Relaxed structures from a DFT study of the gas-phase ligand exchange IrH(CO)4 + AlCl3 → IrCl(CO)4 + AlHCl2

They can include metastable forms and fragments. Learned potentials proposed many of the starting structures.

A free molecule (4 C, 1 H, 1 Ir and 4 O atoms, singlet), relaxed in ωB97X-D3(BJ):
10
pbc="F F F"
Ir -0.054 -0.01 0.145
C -1.878 -0.49 -0.327
O -2.959 -0.774 -0.553
C 0.634 0.116 -1.699
O 1.03 0.188 -2.762
C 1.154 -1.411 0.744
O 1.84 -2.231 1.139
C 0.325 1.829 0.654
O 0.528 2.896 0.997
H -0.62 -0.112 1.662

A free molecule (4 C, 1 Cl, 1 Ir and 4 O atoms, singlet), relaxed in ωB97X-D3(BJ):
10
pbc="F F F"
Ir 0.06 0.099 0.014
C 0.172 0.492 -1.916
O 0.265 0.765 -3.014
C -0.913 -1.509 -0.216
O -1.497 -2.475 -0.353
C 1.584 -0.77 0.915
O 2.487 -1.218 1.438
C -1.337 0.973 1.099
O -2.107 1.521 1.729
Cl 1.287 2.121 0.305

The reactants' complex (1 Al, 4 C, 3 Cl, 1 H, 1 Ir and 4 O atoms, singlet), relaxed in ωB97X-D3(BJ):
14
pbc="F F F"
Ir -0.484 0.143 -0.477
C -1.704 0.628 -2.024
O -2.415 0.887 -2.863
C 1.316 0.537 -1.266
O 2.344 0.748 -1.679
C -0.416 -1.789 -0.711
O -0.472 -2.912 -0.833
C -0.631 1.776 0.576
O -0.812 2.705 1.194
H -1.788 -0.25 0.393
Al 0.988 -0.521 1.607
Cl 2.302 -2.035 0.884
Cl -0.333 -1.155 3.129
Cl 2.102 1.237 2.071
